Relaxed structures from a DFT study of trisilylamine adsorbed on fluorinated wurtzite ZnO(10-10), with 11.9 F per nm²

They can include metastable forms and reference structures, such as a clean host or a free molecule. Learned potentials proposed many of the starting structures, and made any amorphous part.

A slab (F32H9NO48Si3Zn64), relaxed in r2SCAN+rVV10 with the first 72 atoms held:
157
Lattice="12.9027 0 0 0 10.3924 0 0 0 34" pbc="T T F"
F 0.228 5.084 5
F 6.679 5.086 5.002
F 0.231 10.291 5
F 6.679 10.28 5.001
F 3.348 4.795 5.56
F 9.8 4.792 5.567
F 3.35 9.99 5.565
F 9.803 9.985 5.575
Zn 5.143 0.086 6.165
Zn 11.598 0.092 6.163
Zn 5.142 5.278 6.165
Zn 11.596 5.282 6.166
Zn 1.609 5.006 6.352
Zn 8.059 5.004 6.354
Zn 1.609 10.204 6.354
Zn 8.057 10.197 6.355
O 4.894 1.881 6.752
O 11.345 1.885 6.753
O 4.891 7.072 6.755
O 11.343 7.074 6.755
F 1.657 1.815 6.924
F 8.106 1.809 6.923
F 1.655 7.01 6.924
F 8.105 7.008 6.924
Zn 6.365 2.623 7.646
Zn 12.816 2.628 7.646
O 0.067 4.546 7.565
O 6.515 4.541 7.564
Zn 6.362 7.818 7.645
Zn 12.815 7.821 7.645
O 0.065 9.74 7.562
O 6.511 9.736 7.564
Zn 3.394 2.386 7.68
Zn 9.843 2.387 7.68
Zn 3.392 7.582 7.68
Zn 9.842 7.583 7.68
F 2.96 4.326 7.984
F 9.396 4.321 7.989
F 2.952 9.521 7.987
F 9.393 9.515 7.994
Zn 0.012 5.168 9.414
Zn 6.463 5.165 9.413
Zn 0.011 10.362 9.412
Zn 6.462 10.361 9.413
O 0.015 1.943 9.505
O 6.466 1.941 9.506
O 0.015 7.141 9.506
O 6.466 7.138 9.506
O 3.229 1.921 9.574
O 9.68 1.92 9.573
O 3.228 7.118 9.574
O 9.68 7.115 9.574
Zn 3.212 5.186 9.766
Zn 9.664 5.185 9.766
Zn 3.213 10.382 9.767
Zn 9.664 10.382 9.767
Zn 1.595 2.583 10.441
Zn 4.875 2.57 10.447
Zn 8.046 2.583 10.441
Zn 11.327 2.569 10.447
Zn 1.595 7.781 10.441
Zn 4.876 7.765 10.447
Zn 8.047 7.78 10.441
Zn 11.326 7.766 10.447
O 1.552 4.545 10.519
O 4.884 4.542 10.481
O 8.002 4.544 10.52
O 11.336 4.541 10.481
O 1.551 9.742 10.519
O 4.884 9.737 10.481
O 8.002 9.741 10.52
O 11.336 9.738 10.481
O 11.327 1.946 12.341
O 1.554 1.96 12.312
O 4.875 1.952 12.346
O 7.99 1.954 12.311
Zn 11.344 5.184 12.345
O 8.073 7.145 12.282
O 1.575 7.159 12.316
O 11.365 7.151 12.315
Zn 4.89 10.374 12.345
Zn 1.558 5.195 12.375
Zn 4.907 5.169 12.352
Zn 8.002 5.188 12.386
O 4.91 7.152 12.354
Zn 1.566 10.387 12.376
Zn 8.008 10.385 12.378
Zn 11.333 10.361 12.351
Zn 9.654 2.612 13.041
Zn 3.209 2.626 13.059
Zn 3.234 7.769 13.095
Zn 9.696 7.775 13.096
O 9.681 4.547 13.218
O 3.227 4.564 13.226
O 3.231 9.719 13.224
O 9.664 9.726 13.223
O 6.448 4.527 13.336
O 12.901 4.542 13.329
O 0.001 9.746 13.33
Zn 0.003 2.573 13.405
Zn 6.456 2.571 13.432
Zn 0.015 7.772 13.395
Zn 6.52 7.773 13.372
O 6.438 9.746 13.353
F 2.952 1.749 14.836
F 9.393 1.766 14.83
F 2.969 6.999 14.927
F 9.976 6.991 14.895
Zn 3.392 5.05 15.12
Zn 9.841 4.988 15.112
O 6.987 7.046 15.062
Zn 3.358 10.178 15.095
Zn 9.797 10.207 15.11
Zn 12.764 0.035 15.181
Zn 12.781 5.216 15.185
Zn 6.373 5.288 15.211
O 0.03 7.136 15.234
Zn 6.323 10.378 15.208
O 6.492 1.918 15.279
O 0.047 1.952 15.256
F 1.656 4.44 15.88
F 8.138 4.371 15.883
F 1.622 9.642 15.894
O 4.894 4.504 16.029
F 8.075 9.706 15.98
O 11.321 4.464 16.09
O 11.284 9.696 16.059
O 4.806 9.817 16.181
Zn 1.589 2.439 16.433
Zn 8.058 2.406 16.45
Zn 1.444 7.649 16.476
Zn 7.973 7.672 16.518
Zn 11.421 7.847 16.531
Zn 5.135 2.705 16.593
Zn 11.572 2.668 16.654
F 9.787 2.153 17.275
F 3.326 2.298 17.253
F 9.648 7.506 17.363
F 3.057 7.536 17.488
Zn 4.758 8.496 17.514
F 0.223 2.473 17.819
F 6.679 2.606 17.821
F 0.012 7.715 17.797
F 6.486 7.681 17.794
H 6.734 0.011 18.496
H 2.294 10.111 18.524
H 4.704 1.353 18.959
Si 5.616 0.29 19.42
N 4.601 9.207 19.477
Si 2.87 9.553 19.767
H 4.864 6.603 19.958
H 2.222 8.287 20.163
Si 5.255 7.913 20.517
H 6.721 8.079 20.589
H 6.125 0.585 20.78
H 2.781 0.156 20.862
H 4.664 8.086 21.867

A slab (F32H9NO48Si3Zn64), relaxed in r2SCAN+rVV10 with the first 72 atoms held:
157
Lattice="12.9027 0 0 0 10.3924 0 0 0 34" pbc="T T F"
F 0.228 5.084 5
F 6.679 5.086 5.002
F 0.231 10.291 5
F 6.679 10.28 5.001
F 3.348 4.795 5.56
F 9.8 4.792 5.567
F 3.35 9.99 5.565
F 9.803 9.985 5.575
Zn 5.143 0.086 6.165
Zn 11.598 0.092 6.163
Zn 5.142 5.278 6.165
Zn 11.596 5.282 6.166
Zn 1.609 5.006 6.352
Zn 8.059 5.004 6.354
Zn 1.609 10.204 6.354
Zn 8.057 10.197 6.355
O 4.894 1.881 6.752
O 11.345 1.885 6.753
O 4.891 7.072 6.755
O 11.343 7.074 6.755
F 1.657 1.815 6.924
F 8.106 1.809 6.923
F 1.655 7.01 6.924
F 8.105 7.008 6.924
Zn 6.365 2.623 7.646
Zn 12.816 2.628 7.646
O 0.067 4.546 7.565
O 6.515 4.541 7.564
Zn 6.362 7.818 7.645
Zn 12.815 7.821 7.645
O 0.065 9.74 7.562
O 6.511 9.736 7.564
Zn 3.394 2.386 7.68
Zn 9.843 2.387 7.68
Zn 3.392 7.582 7.68
Zn 9.842 7.583 7.68
F 2.96 4.326 7.984
F 9.396 4.321 7.989
F 2.952 9.521 7.987
F 9.393 9.515 7.994
Zn 0.012 5.168 9.414
Zn 6.463 5.165 9.413
Zn 0.011 10.362 9.412
Zn 6.462 10.361 9.413
O 0.015 1.943 9.505
O 6.466 1.941 9.506
O 0.015 7.141 9.506
O 6.466 7.138 9.506
O 3.229 1.921 9.574
O 9.68 1.92 9.573
O 3.228 7.118 9.574
O 9.68 7.115 9.574
Zn 3.212 5.186 9.766
Zn 9.664 5.185 9.766
Zn 3.213 10.382 9.767
Zn 9.664 10.382 9.767
Zn 1.595 2.583 10.441
Zn 4.875 2.57 10.447
Zn 8.046 2.583 10.441
Zn 11.327 2.569 10.447
Zn 1.595 7.781 10.441
Zn 4.876 7.765 10.447
Zn 8.047 7.78 10.441
Zn 11.326 7.766 10.447
O 1.552 4.545 10.519
O 4.884 4.542 10.481
O 8.002 4.544 10.52
O 11.336 4.541 10.481
O 1.551 9.742 10.519
O 4.884 9.737 10.481
O 8.002 9.741 10.52
O 11.336 9.738 10.481
O 4.876 1.946 12.341
O 1.539 1.954 12.311
O 8.005 1.959 12.312
O 11.326 1.952 12.346
Zn 4.893 5.184 12.345
O 1.622 7.146 12.282
O 4.914 7.151 12.316
O 8.027 7.159 12.316
Zn 11.341 10.373 12.345
Zn 1.551 5.189 12.386
Zn 8.009 5.195 12.375
Zn 11.358 5.169 12.352
O 11.361 7.153 12.353
Zn 1.557 10.385 12.377
Zn 4.881 10.361 12.35
Zn 8.017 10.386 12.377
Zn 3.203 2.613 13.04
Zn 9.661 2.625 13.059
Zn 3.245 7.775 13.097
Zn 9.685 7.769 13.095
O 3.229 4.547 13.218
O 9.678 4.564 13.227
O 3.212 9.726 13.224
O 9.683 9.719 13.225
O 6.45 4.542 13.33
O 12.9 4.529 13.335
O 6.452 9.746 13.33
Zn 0.004 2.573 13.43
Zn 6.454 2.573 13.405
Zn 0.069 7.772 13.372
Zn 6.467 7.771 13.396
O 12.89 9.745 13.353
F 9.404 1.749 14.837
F 2.943 1.767 14.83
F 3.523 6.991 14.896
F 9.419 6.997 14.927
Zn 3.388 4.989 15.113
Zn 9.844 5.047 15.121
O 0.536 7.047 15.064
Zn 3.347 10.208 15.111
Zn 9.81 10.179 15.096
Zn 6.313 0.035 15.181
Zn 6.328 5.215 15.185
Zn 12.824 5.289 15.211
O 6.481 7.135 15.234
Zn 12.774 10.381 15.206
O 0.042 1.92 15.276
O 6.498 1.953 15.256
F 1.685 4.371 15.884
F 8.107 4.44 15.881
F 8.074 9.64 15.893
O 11.347 4.504 16.031
F 1.624 9.71 15.982
O 4.868 4.465 16.09
O 4.833 9.697 16.059
O 11.259 9.821 16.182
Zn 1.607 2.406 16.448
Zn 8.04 2.439 16.435
Zn 7.895 7.647 16.476
Zn 1.52 7.677 16.521
Zn 4.97 7.848 16.532
Zn 11.586 2.704 16.593
Zn 5.12 2.668 16.654
F 3.334 2.152 17.276
F 9.778 2.299 17.255
F 3.196 7.51 17.363
F 9.51 7.537 17.486
Zn 11.208 8.502 17.517
F 6.673 2.471 17.82
F 0.227 2.596 17.82
F 0.036 7.691 17.799
F 6.464 7.717 17.797
H 8.735 10.109 18.512
H 0.286 0.005 18.551
H 11.149 1.35 18.963
Si 12.049 0.287 19.447
N 11.034 9.203 19.482
Si 9.3 9.549 19.758
H 11.298 6.596 19.947
H 8.649 8.283 20.148
Si 11.677 7.902 20.521
H 0.239 8.073 20.612
H 12.525 0.584 20.819
H 9.203 0.151 20.853
H 11.069 8.063 21.865

A slab (F32H9NO48Si3Zn64), relaxed in r2SCAN+rVV10 with the first 72 atoms held:
157
Lattice="12.9027 0 0 0 10.3924 0 0 0 34" pbc="T T F"
F 0.228 5.084 5
F 6.679 5.086 5.002
F 0.231 10.291 5
F 6.679 10.28 5.001
F 3.348 4.795 5.56
F 9.8 4.792 5.567
F 3.35 9.99 5.565
F 9.803 9.985 5.575
Zn 5.143 0.086 6.165
Zn 11.598 0.092 6.163
Zn 5.142 5.278 6.165
Zn 11.596 5.282 6.166
Zn 1.609 5.006 6.352
Zn 8.059 5.004 6.354
Zn 1.609 10.204 6.354
Zn 8.057 10.197 6.355
O 4.894 1.881 6.752
O 11.345 1.885 6.753
O 4.891 7.072 6.755
O 11.343 7.074 6.755
F 1.657 1.815 6.924
F 8.106 1.809 6.923
F 1.655 7.01 6.924
F 8.105 7.008 6.924
Zn 6.365 2.623 7.646
Zn 12.816 2.628 7.646
O 0.067 4.546 7.565
O 6.515 4.541 7.564
Zn 6.362 7.818 7.645
Zn 12.815 7.821 7.645
O 0.065 9.74 7.562
O 6.511 9.736 7.564
Zn 3.394 2.386 7.68
Zn 9.843 2.387 7.68
Zn 3.392 7.582 7.68
Zn 9.842 7.583 7.68
F 2.96 4.326 7.984
F 9.396 4.321 7.989
F 2.952 9.521 7.987
F 9.393 9.515 7.994
Zn 0.012 5.168 9.414
Zn 6.463 5.165 9.413
Zn 0.011 10.362 9.412
Zn 6.462 10.361 9.413
O 0.015 1.943 9.505
O 6.466 1.941 9.506
O 0.015 7.141 9.506
O 6.466 7.138 9.506
O 3.229 1.921 9.574
O 9.68 1.92 9.573
O 3.228 7.118 9.574
O 9.68 7.115 9.574
Zn 3.212 5.186 9.766
Zn 9.664 5.185 9.766
Zn 3.213 10.382 9.767
Zn 9.664 10.382 9.767
Zn 1.595 2.583 10.441
Zn 4.875 2.57 10.447
Zn 8.046 2.583 10.441
Zn 11.327 2.569 10.447
Zn 1.595 7.781 10.441
Zn 4.876 7.765 10.447
Zn 8.047 7.78 10.441
Zn 11.326 7.766 10.447
O 1.552 4.545 10.519
O 4.884 4.542 10.481
O 8.002 4.544 10.52
O 11.336 4.541 10.481
O 1.551 9.742 10.519
O 4.884 9.737 10.481
O 8.002 9.741 10.52
O 11.336 9.738 10.481
O 1.622 1.949 12.282
O 4.914 1.954 12.315
O 8.027 1.962 12.317
Zn 11.341 5.177 12.345
O 4.876 7.142 12.341
O 11.326 7.148 12.346
O 1.539 7.151 12.311
O 8.005 7.156 12.312
Zn 4.893 10.38 12.345
O 11.361 1.956 12.353
Zn 1.558 5.189 12.377
Zn 4.882 5.165 12.351
Zn 8.017 5.191 12.376
Zn 1.551 10.385 12.386
Zn 8.009 10.391 12.375
Zn 11.358 10.365 12.353
Zn 3.203 7.809 13.04
Zn 3.245 2.579 13.097
Zn 9.685 2.573 13.095
Zn 9.661 7.821 13.06
O 3.212 4.53 13.224
O 9.683 4.523 13.224
O 3.229 9.743 13.218
O 9.678 9.759 13.227
O 6.452 4.55 13.33
O 6.449 9.738 13.33
O 12.9 9.725 13.335
Zn 0.069 2.577 13.372
Zn 6.467 2.575 13.396
O 12.89 4.55 13.352
Zn 0.004 7.768 13.431
Zn 6.454 7.769 13.405
F 9.405 6.945 14.838
F 2.943 6.963 14.83
F 3.523 1.795 14.896
F 9.419 1.801 14.927
O 0.536 1.851 15.063
Zn 3.346 5.012 15.111
Zn 9.809 4.982 15.096
Zn 3.389 10.185 15.112
Zn 9.844 10.243 15.121
Zn 6.328 0.02 15.185
Zn 12.825 0.092 15.211
O 6.481 1.94 15.234
Zn 6.313 5.231 15.181
Zn 12.775 5.184 15.206
O 0.041 7.116 15.277
O 6.499 7.149 15.256
F 8.074 4.445 15.894
F 1.686 9.567 15.885
F 8.107 9.636 15.88
F 1.624 4.512 15.981
O 11.347 9.7 16.031
O 4.833 4.501 16.06
O 4.868 9.66 16.09
O 11.26 4.619 16.179
Zn 1.607 7.602 16.449
Zn 8.04 7.636 16.435
Zn 1.522 2.478 16.519
Zn 7.896 2.452 16.476
Zn 4.971 2.652 16.532
Zn 11.586 7.902 16.594
Zn 5.121 7.864 16.654
F 3.335 7.349 17.276
F 9.777 7.498 17.256
F 3.197 2.313 17.363
F 9.511 2.339 17.487
Zn 11.211 3.3 17.514
F 0.038 2.487 17.796
F 6.465 2.52 17.797
F 6.673 7.667 17.82
F 0.227 7.791 17.821
H 8.746 4.917 18.516
H 0.293 5.199 18.528
H 11.158 6.542 18.95
Si 12.062 5.482 19.431
N 11.047 4.007 19.477
Si 9.316 4.356 19.761
H 11.314 1.401 19.949
H 8.664 3.091 20.155
Si 11.695 2.71 20.517
H 0.257 2.882 20.601
H 12.546 5.783 20.799
H 9.224 5.351 20.856
H 11.092 2.875 21.863

A slab (F32H9NO48Si3Zn64), relaxed in r2SCAN+rVV10 with the first 72 atoms held:
157
Lattice="12.9027 0 0 0 10.3924 0 0 0 34" pbc="T T F"
F 0.228 5.084 5
F 6.679 5.086 5.002
F 0.231 10.291 5
F 6.679 10.28 5.001
F 3.348 4.795 5.56
F 9.8 4.792 5.567
F 3.35 9.99 5.565
F 9.803 9.985 5.575
Zn 5.143 0.086 6.165
Zn 11.598 0.092 6.163
Zn 5.142 5.278 6.165
Zn 11.596 5.282 6.166
Zn 1.609 5.006 6.352
Zn 8.059 5.004 6.354
Zn 1.609 10.204 6.354
Zn 8.057 10.197 6.355
O 4.894 1.881 6.752
O 11.345 1.885 6.753
O 4.891 7.072 6.755
O 11.343 7.074 6.755
F 1.657 1.815 6.924
F 8.106 1.809 6.923
F 1.655 7.01 6.924
F 8.105 7.008 6.924
Zn 6.365 2.623 7.646
Zn 12.816 2.628 7.646
O 0.067 4.546 7.565
O 6.515 4.541 7.564
Zn 6.362 7.818 7.645
Zn 12.815 7.821 7.645
O 0.065 9.74 7.562
O 6.511 9.736 7.564
Zn 3.394 2.386 7.68
Zn 9.843 2.387 7.68
Zn 3.392 7.582 7.68
Zn 9.842 7.583 7.68
F 2.96 4.326 7.984
F 9.396 4.321 7.989
F 2.952 9.521 7.987
F 9.393 9.515 7.994
Zn 0.012 5.168 9.414
Zn 6.463 5.165 9.413
Zn 0.011 10.362 9.412
Zn 6.462 10.361 9.413
O 0.015 1.943 9.505
O 6.466 1.941 9.506
O 0.015 7.141 9.506
O 6.466 7.138 9.506
O 3.229 1.921 9.574
O 9.68 1.92 9.573
O 3.228 7.118 9.574
O 9.68 7.115 9.574
Zn 3.212 5.186 9.766
Zn 9.664 5.185 9.766
Zn 3.213 10.382 9.767
Zn 9.664 10.382 9.767
Zn 1.595 2.583 10.441
Zn 4.875 2.57 10.447
Zn 8.046 2.583 10.441
Zn 11.327 2.569 10.447
Zn 1.595 7.781 10.441
Zn 4.876 7.765 10.447
Zn 8.047 7.78 10.441
Zn 11.326 7.766 10.447
O 1.552 4.545 10.519
O 4.884 4.542 10.481
O 8.002 4.544 10.52
O 11.336 4.541 10.481
O 1.551 9.742 10.519
O 4.884 9.737 10.481
O 8.002 9.741 10.52
O 11.336 9.738 10.481
Zn 4.892 0.012 12.33
O 7.989 1.932 12.298
O 1.57 2 12.337
O 11.333 1.955 12.346
Zn 8.051 5.225 12.341
Zn 11.375 5.187 12.334
O 1.568 7.128 12.313
O 4.938 7.151 12.332
O 7.997 7.183 12.329
O 11.354 7.155 12.338
Zn 11.316 10.374 12.34
Zn 1.546 0.032 12.361
O 4.84 1.982 12.359
Zn 1.603 5.159 12.408
Zn 4.874 5.178 12.351
Zn 7.985 10.362 12.381
Zn 9.651 2.591 13.036
Zn 3.235 7.767 13.017
Zn 9.685 7.798 13.045
O 3.231 9.722 13.117
Zn 3.195 2.675 13.169
O 6.481 4.483 13.219
O 9.692 4.531 13.18
O 9.649 9.732 13.214
O 0 4.554 13.318
O 12.882 9.727 13.263
Zn 6.452 2.521 13.395
Zn 0.009 2.594 13.447
O 3.279 4.619 13.361
Zn 0.04 7.762 13.443
O 6.415 9.781 13.404
Zn 6.45 7.8 13.466
F 9.308 1.718 14.814
F 9.523 6.926 14.832
F 2.974 1.662 14.883
F 3.289 7.246 14.899
Zn 6.562 5.216 14.962
Zn 3.283 10.075 14.993
Zn 12.706 0.028 15.107
Zn 9.959 4.972 15.051
Zn 9.771 10.171 15.117
Zn 12.901 5.214 15.219
Zn 6.357 0.055 15.254
O 0.007 1.912 15.272
O 6.464 1.999 15.293
Zn 3.306 5.2 15.323
O 0.117 7.124 15.278
O 6.637 7.123 15.284
F 1.647 4.089 15.51
F 1.53 9.523 15.589
F 8.2 4.364 15.771
F 8.052 9.598 15.952
O 11.271 9.66 16.021
O 11.384 4.505 16.084
O 5.051 4.816 16.107
O 4.759 9.822 16.11
Zn 1.62 2.319 16.495
Zn 8.103 2.433 16.451
Zn 8.183 7.509 16.45
Zn 11.611 2.701 16.646
Zn 5.234 2.926 16.635
Zn 1.674 7.682 16.597
Zn 11.643 7.88 16.596
F 2.529 6.01 16.968
Zn 5.454 6.512 17.005
F 9.83 2.163 17.239
F 3.446 2.653 17.217
F 9.888 7.454 17.293
H 3.044 8.726 17.302
H 1.882 0.659 17.475
Si 4.569 9.211 17.654
F 0.232 2.63 17.834
F 6.751 2.665 17.816
F 7.204 6.514 17.81
H 4.558 7.531 17.845
F 0.212 7.918 17.845
H 6.031 9.186 17.995
Si 2.312 0.331 18.895
N 3.987 10.273 18.883
H 1.402 9.642 19.318
H 2.156 1.549 19.715
H 6.401 0.196 19.904
H 4.947 2.148 19.877
Si 5.014 0.68 20.065
H 4.521 0.358 21.426

A slab (F32H9NO48Si3Zn64), relaxed in r2SCAN+rVV10 with the first 72 atoms held:
157
Lattice="12.9027 0 0 0 10.3924 0 0 0 34" pbc="T T F"
F 0.228 5.084 5
F 6.679 5.086 5.002
F 0.231 10.291 5
F 6.679 10.28 5.001
F 3.348 4.795 5.56
F 9.8 4.792 5.567
F 3.35 9.99 5.565
F 9.803 9.985 5.575
Zn 5.143 0.086 6.165
Zn 11.598 0.092 6.163
Zn 5.142 5.278 6.165
Zn 11.596 5.282 6.166
Zn 1.609 5.006 6.352
Zn 8.059 5.004 6.354
Zn 1.609 10.204 6.354
Zn 8.057 10.197 6.355
O 4.894 1.881 6.752
O 11.345 1.885 6.753
O 4.891 7.072 6.755
O 11.343 7.074 6.755
F 1.657 1.815 6.924
F 8.106 1.809 6.923
F 1.655 7.01 6.924
F 8.105 7.008 6.924
Zn 6.365 2.623 7.646
Zn 12.816 2.628 7.646
O 0.067 4.546 7.565
O 6.515 4.541 7.564
Zn 6.362 7.818 7.645
Zn 12.815 7.821 7.645
O 0.065 9.74 7.562
O 6.511 9.736 7.564
Zn 3.394 2.386 7.68
Zn 9.843 2.387 7.68
Zn 3.392 7.582 7.68
Zn 9.842 7.583 7.68
F 2.96 4.326 7.984
F 9.396 4.321 7.989
F 2.952 9.521 7.987
F 9.393 9.515 7.994
Zn 0.012 5.168 9.414
Zn 6.463 5.165 9.413
Zn 0.011 10.362 9.412
Zn 6.462 10.361 9.413
O 0.015 1.943 9.505
O 6.466 1.941 9.506
O 0.015 7.141 9.506
O 6.466 7.138 9.506
O 3.229 1.921 9.574
O 9.68 1.92 9.573
O 3.228 7.118 9.574
O 9.68 7.115 9.574
Zn 3.212 5.186 9.766
Zn 9.664 5.185 9.766
Zn 3.213 10.382 9.767
Zn 9.664 10.382 9.767
Zn 1.595 2.583 10.441
Zn 4.875 2.57 10.447
Zn 8.046 2.583 10.441
Zn 11.327 2.569 10.447
Zn 1.595 7.781 10.441
Zn 4.876 7.765 10.447
Zn 8.047 7.78 10.441
Zn 11.326 7.766 10.447
O 1.552 4.545 10.519
O 4.884 4.542 10.481
O 8.002 4.544 10.52
O 11.336 4.541 10.481
O 1.551 9.742 10.519
O 4.884 9.737 10.481
O 8.002 9.741 10.52
O 11.336 9.738 10.481
O 1.545 1.955 12.313
O 4.892 1.962 12.35
O 8.002 1.968 12.312
O 11.341 1.956 12.344
Zn 11.362 5.178 12.345
O 4.896 7.147 12.345
O 1.548 7.15 12.309
O 8.002 7.168 12.31
O 11.344 7.152 12.343
Zn 4.914 10.38 12.34
Zn 11.35 10.375 12.345
Zn 8.02 0.004 12.377
Zn 1.577 5.185 12.383
Zn 4.896 5.17 12.351
Zn 8.018 5.205 12.366
Zn 1.567 10.382 12.377
Zn 9.668 2.613 13.047
Zn 3.214 7.791 13.048
Zn 9.671 7.808 13.045
Zn 3.208 2.58 13.072
O 3.238 4.519 13.222
O 9.684 4.551 13.197
O 3.248 9.73 13.181
O 9.683 9.745 13.216
O 0.009 4.533 13.327
O 6.465 4.555 13.329
O 12.901 9.743 13.326
O 6.461 9.767 13.349
Zn 0.014 2.565 13.435
Zn 6.468 2.585 13.426
Zn 0.017 7.772 13.43
Zn 6.466 7.797 13.415
F 2.921 1.705 14.849
F 9.431 1.764 14.837
F 2.957 6.91 14.818
F 9.417 6.974 14.835
Zn 3.402 4.96 15.124
Zn 9.838 5.028 15.083
Zn 3.411 10.171 15.08
Zn 9.858 10.202 15.108
Zn 12.828 0.035 15.188
Zn 6.35 0.054 15.211
Zn 12.81 5.193 15.187
Zn 6.393 5.28 15.162
O 0.034 1.957 15.297
O 6.526 1.974 15.281
O 0.044 7.111 15.268
O 6.541 7.194 15.268
F 1.666 9.459 15.668
F 1.66 4.399 15.864
F 8.12 4.431 15.872
F 8.12 9.663 15.901
O 11.298 4.515 16.061
O 4.922 4.577 16.077
O 4.871 9.685 16.078
O 11.34 9.691 16.063
Zn 1.622 7.558 16.435
Zn 1.582 2.384 16.536
Zn 8.089 2.432 16.459
Zn 8.071 7.662 16.481
Zn 11.556 2.722 16.637
Zn 11.595 7.887 16.627
Zn 5.21 2.794 16.673
Zn 5.14 7.884 16.654
F 3.393 2.431 17.233
F 9.804 2.183 17.282
F 3.355 7.367 17.251
F 9.806 7.433 17.269
H 1.502 0.652 17.438
F 6.736 2.566 17.84
F 6.681 7.749 17.827
F 0.256 7.812 17.795
F 0.17 2.779 17.852
Si 1.489 0.278 18.925
H 4.561 0.564 18.902
H 2.244 9.398 18.94
H 0.063 0.122 19.272
H 4.531 2.828 19.801
H 1.652 4.057 19.772
N 2.278 1.457 19.875
Si 4.023 1.444 19.971
Si 1.469 2.832 20.587
H 0.033 2.523 20.758
H 4.466 0.934 21.29
H 2.101 3.068 21.91

A slab (F32H9NO48Si3Zn64), relaxed in r2SCAN+rVV10 with the first 72 atoms held:
157
Lattice="12.9027 0 0 0 10.3924 0 0 0 34" pbc="T T F"
F 0.228 5.084 5
F 6.679 5.086 5.002
F 0.231 10.291 5
F 6.679 10.28 5.001
F 3.348 4.795 5.56
F 9.8 4.792 5.567
F 3.35 9.99 5.565
F 9.803 9.985 5.575
Zn 5.143 0.086 6.165
Zn 11.598 0.092 6.163
Zn 5.142 5.278 6.165
Zn 11.596 5.282 6.166
Zn 1.609 5.006 6.352
Zn 8.059 5.004 6.354
Zn 1.609 10.204 6.354
Zn 8.057 10.197 6.355
O 4.894 1.881 6.752
O 11.345 1.885 6.753
O 4.891 7.072 6.755
O 11.343 7.074 6.755
F 1.657 1.815 6.924
F 8.106 1.809 6.923
F 1.655 7.01 6.924
F 8.105 7.008 6.924
Zn 6.365 2.623 7.646
Zn 12.816 2.628 7.646
O 0.067 4.546 7.565
O 6.515 4.541 7.564
Zn 6.362 7.818 7.645
Zn 12.815 7.821 7.645
O 0.065 9.74 7.562
O 6.511 9.736 7.564
Zn 3.394 2.386 7.68
Zn 9.843 2.387 7.68
Zn 3.392 7.582 7.68
Zn 9.842 7.583 7.68
F 2.96 4.326 7.984
F 9.396 4.321 7.989
F 2.952 9.521 7.987
F 9.393 9.515 7.994
Zn 0.012 5.168 9.414
Zn 6.463 5.165 9.413
Zn 0.011 10.362 9.412
Zn 6.462 10.361 9.413
O 0.015 1.943 9.505
O 6.466 1.941 9.506
O 0.015 7.141 9.506
O 6.466 7.138 9.506
O 3.229 1.921 9.574
O 9.68 1.92 9.573
O 3.228 7.118 9.574
O 9.68 7.115 9.574
Zn 3.212 5.186 9.766
Zn 9.664 5.185 9.766
Zn 3.213 10.382 9.767
Zn 9.664 10.382 9.767
Zn 1.595 2.583 10.441
Zn 4.875 2.57 10.447
Zn 8.046 2.583 10.441
Zn 11.327 2.569 10.447
Zn 1.595 7.781 10.441
Zn 4.876 7.765 10.447
Zn 8.047 7.78 10.441
Zn 11.326 7.766 10.447
O 1.552 4.545 10.519
O 4.884 4.542 10.481
O 8.002 4.544 10.52
O 11.336 4.541 10.481
O 1.551 9.742 10.519
O 4.884 9.737 10.481
O 8.002 9.741 10.52
O 11.336 9.738 10.481
O 1.586 1.952 12.296
O 4.914 1.955 12.321
O 8.021 1.964 12.315
Zn 4.912 5.187 12.334
O 1.526 7.168 12.32
O 4.885 7.159 12.342
O 8.006 7.152 12.314
Zn 4.902 10.378 12.341
Zn 8.013 -0.001 12.37
O 11.364 1.946 12.35
Zn 1.542 5.206 12.371
Zn 8.032 5.187 12.385
Zn 11.338 5.177 12.352
O 11.338 7.151 12.354
Zn 1.546 10.381 12.385
Zn 11.36 10.354 12.358
Zn 3.239 2.622 13.013
Zn 3.202 7.811 13.027
Zn 9.689 2.579 13.077
Zn 9.665 7.795 13.08
O 9.688 4.521 13.239
O 3.228 4.561 13.173
O 3.234 9.746 13.199
O 9.672 9.737 13.203
O 6.456 4.555 13.334
O 12.893 4.551 13.345
O 6.455 9.744 13.331
Zn 0.049 2.578 13.403
Zn 6.473 2.585 13.399
Zn 6.465 7.774 13.414
O 0.002 9.732 13.359
Zn 12.899 7.766 13.471
F 3.253 1.809 14.822
F 2.946 6.982 14.827
F 9.437 1.783 14.886
F 9.432 6.891 14.851
Zn 3.396 5.047 15.05
Zn 9.828 4.92 15.148
Zn 3.41 10.184 15.086
Zn 9.804 10.234 15.094
Zn 6.349 0.024 15.185
Zn 12.792 0.09 15.234
O 0.317 1.931 15.199
O 6.471 1.95 15.241
Zn 6.311 5.234 15.19
Zn 12.779 5.152 15.224
O 0.036 7.082 15.327
O 6.493 7.15 15.263
F 1.684 4.415 15.819
F 1.681 9.612 15.835
F 8.057 4.477 15.903
F 8.094 9.604 15.874
O 4.824 4.472 16.049
O 11.301 9.657 15.977
O 11.308 4.391 16.123
O 4.875 9.682 16.078
Zn 1.72 2.403 16.337
Zn 7.875 2.47 16.498
Zn 1.599 7.644 16.46
Zn 8.043 7.602 16.452
Zn 5.023 2.651 16.576
Zn 11.555 7.9 16.624
Zn 5.125 7.894 16.666
Zn 11.42 2.764 17.048
F 3.327 1.998 17.283
F 3.328 7.396 17.27
F 9.771 7.435 17.275
F 9.488 2.412 17.403
F 6.47 2.499 17.839
F 6.668 7.688 17.821
F 0.237 8.105 17.792
H 12.226 1.752 17.858
H 1.39 3.188 18.002
H 1.015 5.725 18.023
H 11.568 6.241 18.575
Si 0.002 5.877 19.109
Si 1.112 3.171 19.477
H 10.138 3.78 19.561
N 12.736 4.25 19.751
H 0.869 1.806 19.961
F 2.466 3.731 20.09
H 0.46 6.808 20.155
Si 11.241 3.825 20.551
H 11.411 2.502 21.192
H 10.932 4.86 21.566
